Relaxed structures: TiTe5

Sheets with different numbers of (010) layers were taken from layered TiTe5, stacked as in the bulk. Each sheet stands free in vacuum, and its atoms and in-plane lattice relaxed.

TiTe5 (Cmcm), relaxed in r2SCAN+D3(BJ):
{"group": "Cmcm", "cell": {"a": 3.886, "b": 14.385, "c": 13.649}, "sites": [["Te", "4c", 0, 0.1651, 0.25], ["Te", "8f", 0, 0.2905, 0.5679], ["Te", "8f", 0, 0.4245, 0.1508], ["Ti", "4c", 0, 0.1871, 0.75]]}

TiTe5 (Cmcm), relaxed in rVV10:
{"group": "Cmcm", "cell": {"a": 3.951, "b": 14.398, "c": 13.895}, "sites": [["Te", "4c", 0, 0.1625, 0.25], ["Te", "8f", 0, 0.2924, 0.5677], ["Te", "8f", 0, 0.4248, 0.1503], ["Ti", "4c", 0, 0.1874, 0.75]]}

A sheet of TiTe5 (Cmcm), 1 layer, relaxed in r2SCAN+D3(BJ):
12
Lattice="13.714 0 0 0 3.8907 0 0 0 18.0336" pbc="T T F"
Te 2.076 1.945 6.499
Te 4.781 1.945 6.499
Te 10.286 0 7.795
Ti 3.429 0 8.11
Te 7.791 1.945 8.439
Te 12.78 1.945 8.439
Te 0.934 0 9.594
Te 5.923 0 9.594
Ti 10.286 1.945 9.924
Te 3.429 1.945 10.239
Te 8.933 0 11.535
Te 11.638 0 11.535

A sheet of TiTe5 (Cmcm), 1 layer, relaxed in rVV10:
12
Lattice="13.9408 0 0 0 3.9435 0 0 0 18.0336" pbc="T T F"
Te 2.105 1.972 6.504
Te 4.866 1.972 6.504
Te 10.456 0 7.744
Ti 3.485 0 8.121
Te 7.918 1.972 8.409
Te 12.993 1.972 8.409
Te 0.948 0 9.624
Te 6.022 0 9.624
Ti 10.456 1.972 9.913
Te 3.485 1.972 10.29
Te 9.075 0 11.53
Te 11.836 0 11.53

A sheet of TiTe5 (Cmcm), 2 layers, relaxed in r2SCAN+D3(BJ):
24
Lattice="13.6859 0 0 0 3.8878 0 0 0 25.2319" pbc="T T F"
Te 2.069 1.944 6.497
Te 4.774 1.944 6.497
Te 10.264 0 7.785
Ti 3.421 0 8.109
Te 7.778 1.944 8.433
Te 12.751 1.944 8.433
Te 0.926 0 9.594
Te 5.917 0 9.594
Ti 10.264 1.944 9.918
Te 3.421 1.944 10.231
Te 8.91 0 11.524
Te 11.619 0 11.524
Te 2.067 0 13.707
Te 4.776 0 13.707
Te 10.264 1.944 15.001
Ti 3.421 1.944 15.314
Te 7.769 0 15.638
Te 12.76 0 15.638
Te 0.935 1.944 16.798
Te 5.908 1.944 16.798
Ti 10.264 0 17.123
Te 3.421 0 17.446
Te 8.912 1.944 18.735
Te 11.617 1.944 18.735

A sheet of TiTe5 (Cmcm), 2 layers, relaxed in rVV10:
24
Lattice="13.9197 0 0 0 3.9465 0 0 0 25.2319" pbc="T T F"
Te 2.099 1.973 6.496
Te 4.861 1.973 6.496
Te 10.44 0 7.738
Ti 3.48 0 8.114
Te 7.911 1.973 8.404
Te 12.969 1.973 8.404
Te 0.939 0 9.622
Te 6.021 0 9.622
Ti 10.44 1.973 9.909
Te 3.48 1.973 10.273
Te 9.055 0 11.525
Te 11.824 0 11.525
Te 2.096 0 13.706
Te 4.864 0 13.706
Te 10.44 1.973 14.959
Ti 3.48 1.973 15.323
Te 7.899 0 15.61
Te 12.981 0 15.61
Te 0.951 1.973 16.828
Te 6.009 1.973 16.828
Ti 10.44 0 17.118
Te 3.48 0 17.494
Te 9.059 1.973 18.736
Te 11.82 1.973 18.736
